Relaxed surfaces of Zr3Li2N4 (R-3m)

Miller indices refer to the conventional cell with roughly a = 3.3 Å, c = 32.2 Å. A slab's termination, or an adsorbate's site, needn't be the most stable one. Unless it was free, the lattice is the bulk crystal's, which may come from another functional.

A (0001) slab (2 Li, 4 N and 3 Zr atoms), relaxed in r2SCAN:
9
Lattice="3.2583 0 0 -1.6291 2.8217 0 0 0 24.4633" pbc="T T F"
Li 0 0 7.424
N 0 1.881 8.385
Zr 1.629 0.941 9.562
N 0 0 10.88
Zr 0 1.881 12.232
N 1.629 0.941 13.583
Zr 0 0 14.901
N 0 1.881 16.079
Li 1.629 0.941 17.039
